Relaxed structures: Sc2Rh5CuB2

In Sc2Rh5CuB2, one Cu atom in 4 was replaced by Li, Fe or Ni. All runs used one cell of 40 atoms, in which the atoms and the lattice relaxed.

Sc2Rh5CuB2 (P4/mbm), relaxed in r2SCAN:
{"group": "P4/mbm", "cell": {"a": 9.216, "c": 3.047}, "sites": [["B", "4g", 0.1267, 0.3733, 0], ["Cu", "2a", 0, 0, 0], ["Rh", "2c", 0, 0.5, 0.5], ["Rh", "8j", 0.0709, 0.2156, 0.5], ["Sc", "4g", 0.1752, 0.6752, 0]]}

Sc2Rh5CuB2 (P4/mbm), relaxed in PBEsol:
{"group": "P4/mbm", "cell": {"a": 9.165, "c": 3.031}, "sites": [["B", "4g", 0.1265, 0.3735, 0], ["Cu", "2a", 0, 0, 0], ["Rh", "2c", 0, 0.5, 0.5], ["Rh", "8j", 0.0705, 0.2153, 0.5], ["Sc", "4g", 0.1754, 0.6754, 0]]}

Sc2Rh5CuB2 (P4/mbm), relaxed in r2SCAN+rVV10:
{"group": "P4/mbm", "cell": {"a": 9.188, "c": 3.039}, "sites": [["B", "4g", 0.1268, 0.3732, 0], ["Cu", "2a", 0, 0, 0], ["Rh", "2c", 0, 0.5, 0.5], ["Rh", "8j", 0.0708, 0.2152, 0.5], ["Sc", "4g", 0.1752, 0.6752, 0]]}

Li substituting for Cu in Sc2Rh5CuB2 (P4/mbm), 1 in 4, relaxed in r2SCAN:
{"group": "P4/m", "cell": {"a": 9.227, "c": 6.075}, "sites": [["B", "4j", 0.1254, 0.3709, 0], ["B", "4k", 0.1268, 0.3735, 0.5], ["Cu", "1b", 0, 0, 0.5], ["Cu", "1c", 0.5, 0.5, 0], ["Cu", "1d", 0.5, 0.5, 0.5], ["Li", "1a", 0, 0, 0], ["Rh", "4i", 0, 0.5, 0.2495], ["Rh", "8l", 0.0706, 0.2153, 0.2545], ["Rh", "8l", 0.2842, 0.429, 0.2479], ["Sc", "4j", 0.1723, 0.678, 0], ["Sc", "4k", 0.1783, 0.6719, 0.5]]}

Li substituting for Cu in Sc2Rh5CuB2 (P4/mbm), 1 in 4, relaxed in PBEsol:
{"group": "P4/m", "cell": {"a": 9.174, "c": 6.042}, "sites": [["B", "4j", 0.1252, 0.3711, 0], ["B", "4k", 0.1265, 0.3738, 0.5], ["Cu", "1b", 0, 0, 0.5], ["Cu", "1c", 0.5, 0.5, 0], ["Cu", "1d", 0.5, 0.5, 0.5], ["Li", "1a", 0, 0, 0], ["Rh", "4i", 0, 0.5, 0.2495], ["Rh", "8l", 0.0702, 0.215, 0.2541], ["Rh", "8l", 0.2845, 0.4294, 0.2481], ["Sc", "4j", 0.173, 0.6778, 0], ["Sc", "4k", 0.1779, 0.6726, 0.5]]}

Li substituting for Cu in Sc2Rh5CuB2 (P4/mbm), 1 in 4, relaxed in r2SCAN+rVV10:
{"group": "P4/m", "cell": {"a": 9.199, "c": 6.056}, "sites": [["B", "4j", 0.1255, 0.3709, 0], ["B", "4k", 0.1268, 0.3733, 0.5], ["Cu", "1b", 0, 0, 0.5], ["Cu", "1c", 0.5, 0.5, 0], ["Cu", "1d", 0.5, 0.5, 0.5], ["Li", "1a", 0, 0, 0], ["Rh", "4i", 0, 0.5, 0.2496], ["Rh", "8l", 0.0704, 0.2149, 0.2542], ["Rh", "8l", 0.2846, 0.4291, 0.248], ["Sc", "4j", 0.1725, 0.6778, 0], ["Sc", "4k", 0.1781, 0.6721, 0.5]]}

Fe substituting for Cu in Sc2Rh5CuB2 (P4/mbm), 1 in 4, spin-polarized, relaxed in r2SCAN:
{"group": "P4/m", "cell": {"a": 9.227, "c": 6.098}, "sites": [["B", "4j", 0.1286, 0.3754, 0], ["B", "4k", 0.1279, 0.3758, 0.5], ["Cu", "1b", 0, 0, 0.5], ["Cu", "1c", 0.5, 0.5, 0], ["Cu", "1d", 0.5, 0.5, 0.5], ["Fe", "1a", 0, 0, 0], ["Rh", "4i", 0, 0.5, 0.2508], ["Rh", "8l", 0.071, 0.2159, 0.2459], ["Rh", "8l", 0.2844, 0.4292, 0.252], ["Sc", "4j", 0.1783, 0.6714, 0], ["Sc", "4k", 0.1721, 0.6792, 0.5]]}

Fe substituting for Cu in Sc2Rh5CuB2 (P4/mbm), 1 in 4, spin-polarized, relaxed in PBEsol:
{"group": "P4/m", "cell": {"a": 9.17, "c": 6.066}, "sites": [["B", "4j", 0.1285, 0.376, 0], ["B", "4k", 0.1271, 0.3749, 0.5], ["Cu", "1b", 0, 0, 0.5], ["Cu", "1c", 0.5, 0.5, 0], ["Cu", "1d", 0.5, 0.5, 0.5], ["Fe", "1a", 0, 0, 0], ["Rh", "4i", 0, 0.5, 0.2509], ["Rh", "8l", 0.0704, 0.2154, 0.2446], ["Rh", "8l", 0.2847, 0.4293, 0.2526], ["Sc", "4j", 0.1791, 0.6712, 0], ["Sc", "4k", 0.1721, 0.6796, 0.5]]}

Fe substituting for Cu in Sc2Rh5CuB2 (P4/mbm), 1 in 4, spin-polarized, relaxed in r2SCAN+rVV10:
{"group": "P4/m", "cell": {"a": 9.199, "c": 6.081}, "sites": [["B", "4j", 0.1285, 0.3753, 0], ["B", "4k", 0.1279, 0.3757, 0.5], ["Cu", "1b", 0, 0, 0.5], ["Cu", "1c", 0.5, 0.5, 0], ["Cu", "1d", 0.5, 0.5, 0.5], ["Fe", "1a", 0, 0, 0], ["Rh", "4i", 0, 0.5, 0.2507], ["Rh", "8l", 0.0708, 0.2156, 0.2461], ["Rh", "8l", 0.2848, 0.4294, 0.2519], ["Sc", "4j", 0.1781, 0.6717, 0], ["Sc", "4k", 0.1724, 0.6788, 0.5]]}

Ni substituting for Cu in Sc2Rh5CuB2 (P4/mbm), 1 in 4, relaxed in r2SCAN:
{"group": "P4/m", "cell": {"a": 9.221, "c": 6.082}, "sites": [["B", "4j", 0.1289, 0.3765, 0], ["B", "4k", 0.1254, 0.3717, 0.5], ["Cu", "1b", 0, 0, 0.5], ["Cu", "1c", 0.5, 0.5, 0], ["Cu", "1d", 0.5, 0.5, 0.5], ["Ni", "1a", 0, 0, 0], ["Rh", "4i", 0, 0.5, 0.2515], ["Rh", "8l", 0.0706, 0.2156, 0.24], ["Rh", "8l", 0.2843, 0.4289, 0.255], ["Sc", "4j", 0.1819, 0.6686, 0], ["Sc", "4k", 0.1681, 0.6839, 0.5]]}

Ni substituting for Cu in Sc2Rh5CuB2 (P4/mbm), 1 in 4, relaxed in PBEsol:
{"group": "P4/m", "cell": {"a": 9.166, "c": 6.052}, "sites": [["B", "4j", 0.1286, 0.3769, 0], ["B", "4k", 0.125, 0.3715, 0.5], ["Cu", "1b", 0, 0, 0.5], ["Cu", "1c", 0.5, 0.5, 0], ["Cu", "1d", 0.5, 0.5, 0.5], ["Ni", "1a", 0, 0, 0], ["Rh", "4i", 0, 0.5, 0.2515], ["Rh", "8l", 0.0702, 0.2153, 0.2406], ["Rh", "8l", 0.2846, 0.4294, 0.2546], ["Sc", "4j", 0.181, 0.6698, 0], ["Sc", "4k", 0.1694, 0.6828, 0.5]]}

Ni substituting for Cu in Sc2Rh5CuB2 (P4/mbm), 1 in 4, relaxed in r2SCAN+rVV10:
{"group": "P4/m", "cell": {"a": 9.191, "c": 6.067}, "sites": [["B", "4j", 0.1288, 0.3764, 0], ["B", "4k", 0.1255, 0.3717, 0.5], ["Cu", "1b", 0, 0, 0.5], ["Cu", "1c", 0.5, 0.5, 0], ["Cu", "1d", 0.5, 0.5, 0.5], ["Ni", "1a", 0, 0, 0], ["Rh", "4i", 0, 0.5, 0.2514], ["Rh", "8l", 0.0705, 0.2152, 0.2405], ["Rh", "8l", 0.2847, 0.4291, 0.2546], ["Sc", "4j", 0.1812, 0.6692, 0], ["Sc", "4k", 0.1688, 0.683, 0.5]]}
